Relaxed structures from a DFT study of these cases:
- a Si dangling bond (backed by three N) with added OH near the interface of Si3N4 on the polar faces of GaN
- a Si dangling bond (backed by three N) near the interface of Si3N4 on the polar faces of GaN

They can include metastable forms and reference structures, such as a clean host or a free molecule. Learned potentials proposed many of the starting structures, and made any amorphous part.

A periodic cell (Ga75H21N146OSi50), relaxed in r2SCAN:
293
Lattice="11.4786 0 0 -0.4415 11.4701 0 -0.2932 -0.2245 23.9293" pbc="T T T"
H 7.244 10.28 0.022
N 10.156 1.231 0.441
N 0.03 6.63 0.542
N 9.181 4.405 0.683
N 1.68 0.433 0.836
N 6.989 1.961 0.797
N 3.837 2.715 0.837
N 0.761 3.566 0.835
N 6.131 4.964 0.775
N 2.16 8.86 0.834
N 10.533 9.635 0.781
N 4.297 11.094 0.778
N 3.054 5.776 0.873
N 8.296 7.354 0.932
N 5.249 8.094 0.95
N 7.414 10.398 1.01
Ga 8.733 2.498 1.25
Ga 10.127 7.839 1.343
Ga 9.226 10.971 1.315
Ga 6.527 0.268 1.445
Ga 0.398 1.679 1.357
Ga 5.688 3.165 1.415
Ga 10.948 4.875 1.417
Ga 4.752 6.265 1.417
Ga 1.782 7.031 1.367
Ga 0.834 10.184 1.384
Ga 3.367 0.904 1.451
Ga 2.582 4.086 1.466
Ga 7.841 5.559 1.465
Ga 3.906 9.346 1.504
Ga 6.991 8.611 1.571
N 0.351 1.741 3.334
N 8.792 2.504 3.268
N 10.963 4.832 3.337
N 10.101 7.846 3.308
N 9.215 10.938 3.295
N 6.528 0.194 3.399
N 3.468 0.948 3.402
N 5.65 3.256 3.373
N 2.565 4 3.409
N 7.871 5.547 3.384
N 4.81 6.311 3.393
N 1.688 7.091 3.353
N 3.9 9.368 3.423
N 0.808 10.124 3.359
N 7.001 8.612 3.475
Ga 1.676 0.45 3.985
Ga 10.087 1.236 3.989
Ga 7.009 1.993 3.959
Ga 3.896 2.733 4.029
Ga 0.798 3.508 3.996
Ga 9.207 4.266 3.982
Ga 6.097 5.027 4.023
Ga 3.019 5.806 3.983
Ga -0.057 6.602 4.014
Ga 8.348 7.333 4.019
Ga 2.114 8.863 4.023
Ga 10.525 9.646 3.972
Ga 7.452 10.427 4.008
Ga 5.222 8.082 4.056
Ga 4.338 11.159 4.057
N 7.003 1.986 5.93
N 9.211 4.273 5.933
N 3.015 5.804 5.948
N 10.523 9.647 5.934
N 1.682 0.457 5.959
N 10.088 1.223 5.954
N 3.897 2.742 5.979
N 0.804 3.509 5.952
N 6.111 5.031 5.964
N -0.072 6.582 5.961
N 8.34 7.343 5.959
N 5.221 8.095 5.992
N 2.123 8.876 5.972
N 7.449 10.415 5.96
N 4.338 11.161 6.001
Ga 6.555 0.208 6.598
Ga 3.44 0.965 6.621
Ga 0.375 1.731 6.622
Ga 8.759 2.491 6.584
Ga 5.669 3.242 6.591
Ga 2.571 4.023 6.598
Ga 10.975 4.788 6.589
Ga 7.88 5.551 6.563
Ga 4.778 6.299 6.597
Ga 1.706 7.085 6.592
Ga 10.099 7.878 6.599
Ga 6.999 8.624 6.574
Ga 3.889 9.371 6.609
Ga 0.802 10.152 6.619
Ga 9.211 10.911 6.608
N 8.755 2.496 8.537
N 5.662 3.236 8.543
N 10.988 4.79 8.541
N 7.876 5.565 8.5
N 4.783 6.288 8.545
N 1.712 7.088 8.534
N 10.105 7.905 8.549
N 6.992 8.627 8.518
N 3.887 9.357 8.55
N 6.543 0.194 8.56
N 3.44 0.967 8.576
N 0.384 1.727 8.595
N 2.572 4.018 8.557
N 0.812 10.15 8.591
N 9.21 10.909 8.569
Ga 9.201 4.3 9.126
Ga -0.059 6.601 9.136
Ga 8.33 7.354 9.118
Ga 5.229 8.082 9.136
Ga 10.082 1.227 9.193
Ga 6.989 1.978 9.186
Ga 3.893 2.75 9.213
Ga 0.828 3.514 9.239
Ga 6.124 5.017 9.153
Ga 3.008 5.8 9.195
Ga 2.129 8.859 9.219
Ga 7.439 10.396 9.184
Ga 4.313 11.141 9.172
Ga 1.702 0.443 9.283
Ga 10.541 9.68 9.281
N 9.193 4.339 11.05
N 8.341 7.376 11.033
N 10.059 1.242 11.134
N 6.137 4.984 11.104
N 3 5.801 11.141
N -0.064 6.634 11.055
N 5.241 8.046 11.073
N 4.272 11.094 11.109
N 6.989 1.96 11.154
N 3.892 2.757 11.169
N 0.822 3.526 11.237
N 2.14 8.833 11.177
N 7.426 10.393 11.153
N 1.715 0.429 11.268
N 10.55 9.743 11.315
Ga 10.956 4.867 11.65
Ga 6.472 0.153 11.709
Ga 8.77 2.563 11.695
Ga 7.866 5.622 11.711
Ga 4.792 6.251 11.698
Ga 10.087 7.897 11.727
Ga 6.994 8.586 11.698
Ga 3.927 9.282 11.745
Ga 5.664 3.218 11.77
Ga 1.67 7.05 11.812
Ga 3.488 0.965 11.859
Ga 0.346 1.711 11.852
Ga 2.598 4.052 11.917
Ga 9.123 10.999 11.864
Ga 0.924 10.104 12.007
H 3.781 1.124 13.444
H 0.201 1.517 13.389
N 6.096 -0.017 13.54
N 8.941 2.947 13.548
N 10.788 5.198 13.583
N 8.076 5.773 13.629
N 5.006 6.097 13.595
N 9.992 7.818 13.625
N 6.979 8.278 13.588
N 1.397 7.124 13.735
N 4.054 8.677 13.737
N 2.945 4.267 13.792
N 9.02 -0.012 13.929
N 5.573 3.13 13.858
H -0.02 4.533 13.999
N 1.562 9.813 13.955
H 6.545 3.377 14.083
Si 9.144 4.569 14.078
Si 8.396 7.416 14.143
H 4.26 9.614 14.117
Si 5.491 7.605 14.186
Si 4.551 4.642 14.346
Si -0.223 6.834 14.26
H 0.435 2.651 14.443
Si 2.378 8.333 14.473
H 9.317 10.96 14.478
Si 5.581 1.317 14.56
Si 6.953 11.167 14.61
Si 8.826 1.708 14.706
N 0.542 3.389 15.144
Si 0.888 10.592 15.249
N 7.244 1.366 15.268
Si 2.166 3.894 15.257
N 1.513 0.799 15.504
N 9.197 4.323 15.745
N 10.663 10.636 15.676
N 3.36 2.728 15.842
N 4.646 0.445 15.898
N 10.086 1.829 15.908
N 5.689 7.64 15.898
N 8.465 7.853 15.85
N 6.583 10.165 15.919
N -0.394 6.784 16.011
N 4.704 4.822 16.077
Si 10.606 3.452 16.168
N 2.798 8.039 16.161
Si -0.111 0.797 16.279
Si 3.013 1.167 16.277
H 9.04 5.113 16.357
N 1.944 5.247 16.384
Si 7.034 8.581 16.431
Si 9.799 7.579 16.894
Si 4.369 7.921 16.887
N 1.285 10.022 16.893
Si 5.266 10.855 16.91
Si 4.532 3.332 16.973
H 6.414 2.05 17.051
Si 0.495 5.746 17.146
Si 3.438 5.383 17.183
Si -0.368 10.191 17.297
N 4.247 9.566 17.529
N 11.069 4.202 17.607
Si 2.506 9.159 17.598
N 5.69 2.351 17.71
H 6.803 6.04 17.844
N 2.592 1.344 17.927
N 10.297 8.909 17.938
N -0.148 0.309 18.002
N 9.39 6.428 18.086
N 4.052 6.688 18.081
N 7.089 8.762 18.143
N 6.853 0.111 18.163
N 3.489 3.996 18.189
H 2.043 0.605 18.341
H 8.752 2.127 18.63
N 0.601 6.741 18.582
Si 7.923 5.979 18.797
Si 2.666 2.726 18.933
Si 7.372 10.355 18.874
Si 10.063 3.876 19.047
Si 5.914 1.264 19.139
N 9.641 2.196 19.119
N 8.354 4.413 19.33
N 2.109 8.84 19.333
Si 10.362 0.677 19.42
Si 10.563 6.504 19.367
N 8.976 10.664 19.503
Si 10.109 9.289 19.642
Si 6.508 8.12 19.699
Si 4.26 6.247 19.788
N 4.973 -0.066 19.942
Si 1.601 7.259 19.938
N 1.287 3.019 19.957
N 3.8 2.304 20.129
N 5.427 4.892 20.15
N 10.924 4.97 20.072
N 7.499 6.857 20.25
N 2.558 5.846 20.258
N 9.901 7.763 20.314
N 4.906 7.888 20.27
N 6.633 9.746 20.309
N 6.395 2.457 20.359
Si 7.124 4.01 20.432
N 2.142 0.314 20.508
Si 1.118 4.644 20.608
N -0.027 9.883 20.592
Si 1.719 10.058 20.579
Si 3.774 0.74 20.794
Si 4.897 3.363 20.754
Si 4.782 9.742 20.8
N 10.988 0.93 21.135
Si 1.129 1.593 21.054
H -0.387 10.695 21.111
Si 8.7 7.373 21.474
H 0.167 8.227 21.518
N 0.706 7.361 21.559
N 3.142 9.873 21.67
H 5.649 6.697 21.818
Si 7.263 10.097 21.91
N 8.361 0.288 22.14
N 7.371 4.271 22.168
N 0.773 4.826 22.318
N 8.217 8.757 22.308
N 4.535 3.641 22.415
N 9.546 6.023 22.362
N 5.532 10.148 22.397
H 7.561 0.825 22.496
N 4.082 0.938 22.47
Si 9.803 1.256 22.5
N 1.681 2.301 22.533
N 10.126 3.03 22.518
Si -0.162 6.234 22.65
O 5.574 6.307 22.699
Si 8.972 4.39 22.836
Si 3.436 2.409 23.044
Si 0.384 3.349 23.043
Si 5.814 4.708 22.962
Si 4.052 10.825 22.959
H 1.932 8.633 23.742
H 10.166 9.396 23.689
H 7.924 7.262 23.851
H 5.009 7.846 23.86

A periodic cell (Ga75H21N146OSi50), relaxed in HSE06:
293
Lattice="11.4786 0 0 -0.4415 11.4701 0 -0.2932 -0.2245 23.9293" pbc="T T T"
H 7.249 10.279 0.025
N 10.163 1.231 0.444
N 0.033 6.631 0.539
N 9.187 4.406 0.683
N 6.997 1.961 0.82
N 3.843 2.715 0.837
N 0.767 3.567 0.834
N 6.136 4.965 0.775
N 2.165 8.86 0.844
N 10.538 9.636 0.792
N 4.305 11.091 0.776
N 1.686 0.433 0.86
N 3.058 5.776 0.898
N 8.305 7.356 0.938
N 5.256 8.091 0.959
N 7.42 10.396 1.012
Ga 8.741 2.499 1.254
Ga 9.23 10.971 1.321
Ga 0.405 1.682 1.361
Ga 5.694 3.167 1.418
Ga 10.955 4.875 1.415
Ga 4.758 6.264 1.426
Ga 1.784 7.031 1.373
Ga 10.133 7.84 1.352
Ga 0.839 10.183 1.397
Ga 6.533 0.265 1.451
Ga 3.377 0.904 1.452
Ga 2.586 4.082 1.471
Ga 7.847 5.56 1.465
Ga 3.913 9.345 1.508
Ga 6.998 8.611 1.579
N 0.355 1.742 3.339
N 8.799 2.505 3.273
N 10.969 4.832 3.337
N 10.107 7.845 3.316
N 9.219 10.938 3.302
N 6.534 0.192 3.406
N 3.477 0.948 3.405
N 5.655 3.257 3.377
N 2.57 3.997 3.414
N 7.877 5.547 3.386
N 4.817 6.311 3.402
N 1.691 7.09 3.359
N 3.906 9.368 3.427
N 0.813 10.123 3.369
N 7.007 8.612 3.482
Ga 1.683 0.452 3.986
Ga 10.092 1.236 3.994
Ga 7.014 1.993 3.959
Ga 3.902 2.732 4.032
Ga 0.803 3.509 4
Ga 9.213 4.266 3.984
Ga 6.104 5.026 4.028
Ga 3.024 5.804 3.983
Ga -0.052 6.6 4.019
Ga 8.354 7.332 4.024
Ga 2.12 8.862 4.029
Ga 10.529 9.646 3.979
Ga 7.457 10.426 4.015
Ga 5.228 8.082 4.062
Ga 4.344 11.158 4.062
N 7.008 1.984 5.933
N 9.216 4.272 5.936
N 10.527 9.645 5.94
N 1.688 0.456 5.961
N 10.093 1.221 5.958
N 3.902 2.741 5.983
N 0.808 3.509 5.956
N 6.117 5.029 5.969
N 3.021 5.803 5.951
N -0.067 6.58 5.966
N 8.344 7.341 5.965
N 5.226 8.094 5.998
N 2.129 8.873 5.977
N 7.455 10.413 5.966
N 4.343 11.159 6.006
Ga 6.56 0.207 6.602
Ga 3.446 0.964 6.624
Ga 0.38 1.73 6.623
Ga 8.763 2.49 6.586
Ga 5.674 3.24 6.594
Ga 2.576 4.022 6.6
Ga 10.98 4.787 6.593
Ga 7.885 5.55 6.568
Ga 4.783 6.297 6.6
Ga 1.712 7.083 6.595
Ga 10.103 7.876 6.604
Ga 7.004 8.622 6.579
Ga 3.894 9.369 6.614
Ga 0.808 10.15 6.621
Ga 9.216 10.91 6.613
N 8.759 2.495 8.54
N 5.667 3.234 8.546
N 10.992 4.788 8.545
N 7.88 5.562 8.505
N 4.788 6.286 8.549
N 1.716 7.086 8.538
N 6.997 8.625 8.524
N 6.548 0.193 8.565
N 3.446 0.964 8.579
N 0.389 1.726 8.597
N 2.577 4.017 8.559
N 10.109 7.902 8.554
N 3.892 9.354 8.555
N 0.815 10.146 8.593
N 9.214 10.907 8.574
Ga 9.205 4.298 9.13
Ga -0.054 6.598 9.14
Ga 8.334 7.352 9.122
Ga 5.234 8.079 9.141
Ga 10.086 1.226 9.194
Ga 6.993 1.977 9.189
Ga 3.897 2.748 9.215
Ga 0.833 3.512 9.239
Ga 6.128 5.014 9.157
Ga 3.013 5.798 9.199
Ga 2.133 8.857 9.22
Ga 7.443 10.395 9.19
Ga 4.319 11.139 9.177
Ga 1.706 0.44 9.28
Ga 10.546 9.677 9.284
N 8.344 7.373 11.038
N 10.063 1.241 11.135
N 9.199 4.336 11.055
N 6.142 4.98 11.109
N 3.005 5.8 11.145
N -0.061 6.631 11.06
N 5.246 8.042 11.078
N 4.28 11.088 11.114
N 6.994 1.959 11.157
N 3.896 2.753 11.171
N 0.828 3.526 11.236
N 2.144 8.83 11.179
N 7.429 10.391 11.161
N 1.717 0.424 11.261
N 10.553 9.739 11.318
Ga 6.476 0.154 11.716
Ga 8.774 2.561 11.698
Ga 10.961 4.864 11.652
Ga 7.872 5.618 11.715
Ga 4.798 6.246 11.704
Ga 10.09 7.893 11.732
Ga 6.998 8.582 11.704
Ga 3.93 9.276 11.745
Ga 0.353 1.71 11.845
Ga 5.667 3.213 11.772
Ga 1.674 7.049 11.815
Ga 3.49 0.959 11.859
Ga 2.605 4.05 11.919
Ga 9.128 10.998 11.861
Ga 0.928 10.102 12.005
H 3.747 1.11 13.445
H 0.213 1.515 13.389
N 6.107 0.007 13.551
N 8.948 2.946 13.55
N 10.797 5.194 13.587
N 8.085 5.766 13.631
N 5.015 6.087 13.601
N 9.992 7.809 13.629
N 6.981 8.268 13.594
N 1.395 7.128 13.738
N 4.056 8.669 13.739
N 2.949 4.269 13.797
N 9.026 -0.003 13.94
N 5.576 3.123 13.871
H -0.015 4.53 14.008
N 1.565 9.812 13.959
H 6.545 3.377 14.09
Si 9.156 4.567 14.078
Si 8.398 7.406 14.148
H 4.265 9.602 14.122
Si 5.493 7.596 14.189
Si -0.223 6.831 14.262
Si 4.551 4.635 14.355
H 0.451 2.648 14.46
Si 2.379 8.335 14.476
H 9.322 10.971 14.488
Si 5.605 1.333 14.581
Si 6.96 11.18 14.621
Si 8.841 1.713 14.714
N 0.555 3.391 15.153
N 7.26 1.372 15.286
Si 2.175 3.902 15.266
Si 0.899 10.594 15.255
N 1.526 0.799 15.513
N 9.209 4.319 15.744
N 10.677 10.644 15.678
N 3.367 2.737 15.846
N 4.66 0.461 15.903
N 10.104 1.832 15.91
N 5.693 7.641 15.9
N 8.467 7.849 15.854
N 6.588 10.17 15.922
N -0.394 6.781 16.012
N 4.7 4.825 16.085
Si 10.617 3.455 16.169
N 2.804 8.041 16.165
Si -0.095 0.801 16.283
Si 3.025 1.175 16.282
H 9.049 5.106 16.356
N 1.944 5.249 16.394
Si 7.037 8.584 16.429
Si 9.803 7.577 16.896
Si 4.375 7.927 16.889
N 1.29 10.023 16.895
Si 5.273 10.861 16.913
Si 4.531 3.336 16.982
H 6.41 2.046 17.059
Si 3.438 5.387 17.19
Si 0.49 5.747 17.15
Si -0.362 10.194 17.298
N 4.249 9.571 17.522
N 11.07 4.21 17.61
Si 2.513 9.158 17.596
N 5.686 2.349 17.715
N 2.597 1.354 17.928
H 6.809 6.051 17.853
N 10.302 8.91 17.934
N -0.14 0.309 18.004
N 9.399 6.427 18.09
N 4.054 6.695 18.084
N 7.089 8.768 18.143
N 6.847 0.116 18.168
N 3.497 4.003 18.2
H 2.05 0.615 18.341
N 0.603 6.746 18.581
H 8.754 2.137 18.664
Si 7.933 5.985 18.802
Si 2.678 2.728 18.941
Si 7.372 10.36 18.872
Si 10.07 3.886 19.048
Si 5.905 1.272 19.144
N 9.658 2.205 19.12
N 8.362 4.42 19.337
N 2.118 8.84 19.33
Si 10.373 0.681 19.422
Si 10.571 6.51 19.372
N 8.98 10.671 19.496
Si 10.112 9.294 19.634
Si 6.513 8.123 19.699
Si 4.265 6.252 19.787
N 4.981 -0.066 19.946
Si 1.603 7.261 19.932
N 1.302 3.027 19.965
N 3.817 2.296 20.127
N 10.935 4.976 20.073
N 5.432 4.897 20.161
N 2.562 5.852 20.256
N 7.505 6.861 20.251
N 9.902 7.771 20.314
N 4.913 7.893 20.269
N 6.64 9.748 20.308
N 6.402 2.468 20.357
Si 7.124 4.025 20.434
N 2.146 0.318 20.504
Si 1.127 4.654 20.61
N -0.019 9.888 20.578
Si 1.727 10.062 20.569
Si 3.779 0.731 20.8
Si 4.905 3.362 20.758
Si 4.792 9.75 20.797
N 10.998 0.932 21.139
Si 1.139 1.6 21.054
H -0.376 10.699 21.097
N 0.7 7.358 21.544
Si 8.703 7.377 21.471
H 0.157 8.219 21.494
N 3.152 9.889 21.659
H 5.637 6.693 21.822
Si 7.272 10.097 21.908
N 8.375 0.283 22.146
N 7.374 4.277 22.17
N 0.778 4.828 22.319
N 8.218 8.755 22.309
N 4.542 3.638 22.417
N 9.549 6.025 22.36
N 5.54 10.153 22.391
H 7.573 0.825 22.483
N 4.084 0.939 22.473
Si 9.814 1.256 22.507
N 1.688 2.305 22.535
N 10.132 3.03 22.524
Si -0.163 6.232 22.644
O 5.565 6.303 22.701
Si 8.978 4.391 22.838
Si 3.441 2.409 23.045
Si 0.388 3.351 23.043
Si 5.816 4.709 22.96
Si 4.062 10.828 22.956
H 10.174 9.397 23.703
H 1.933 8.636 23.754
H 7.938 7.27 23.858
H 5.019 7.835 23.872
